Relaxed surfaces of Ba3F4SnHgS2Se2 (C2221)

Miller indices refer to the conventional cell with roughly a = 35.9 Å, b = 6.1 Å, c = 6.1 Å. A slab's termination, or an adsorbate's site, needn't be the most stable one. Unless it was free, the lattice is the bulk crystal's, which may come from another functional.

A (100) slab (6 Ba, 8 F, 2 Hg, 4 S, 4 Se and 2 Sn atoms), relaxed in r2SCAN:
26
Lattice="6.118 0 0 0 6.1232 0 0 0 33.2376" pbc="T T F"
Hg 0 0 9.146
Se 4.419 1.762 9.268
Se 1.699 4.361 9.268
Sn 0 3.062 10.625
S 1.307 1.667 12.106
S 4.812 4.456 12.106
Ba 4.555 1.514 13.525
Ba 1.563 4.609 13.525
F 3.059 0 15.048
F 0 0 15.053
F 0 3.062 15.091
F 3.059 3.062 15.07
Ba 1.51 1.531 16.619
Ba 4.608 4.592 16.619
F 0 0 18.147
F 3.059 0 18.168
F 0 3.062 18.184
F 3.059 3.062 18.19
Ba 4.555 1.547 19.713
Ba 1.563 4.576 19.713
S 1.307 1.395 21.132
S 4.812 4.728 21.132
Sn 0 0 22.613
Se 4.419 1.3 23.97
Se 1.699 4.824 23.97
Hg 0 3.062 24.092

A (100) slab (6 Ba, 8 F, 2 Hg, 4 S, 4 Se and 2 Sn atoms), relaxed in r2SCAN with the first 15 atoms held:
26
Lattice="6.118 0 0 0 6.1232 0 0 0 32.1172" pbc="T T F"
F 0 0 12.34
F 3.059 0 12.335
F 0 3.062 12.382
F 3.059 3.062 12.356
Ba 1.514 1.531 13.907
Ba 4.604 4.592 13.907
F 0 0 15.433
F 3.059 0 15.458
F 0 3.062 15.475
F 3.059 3.062 15.48
Ba 4.563 1.551 17.003
Ba 1.555 4.572 17.003
S 1.345 1.347 18.434
S 4.773 4.776 18.434
Sn 0 0 19.915
Sn 0 3.062 7.664
S 1.316 1.746 9.288
S 4.802 4.378 9.288
Ba 4.579 1.526 10.817
Ba 1.539 4.597 10.817
Se 4.424 1.691 20.904
Se 1.694 4.432 20.904
Hg 3.059 0 22.513
Hg 0 3.062 22.501
Se 0.839 0.844 23.993
Se 5.279 5.279 23.993
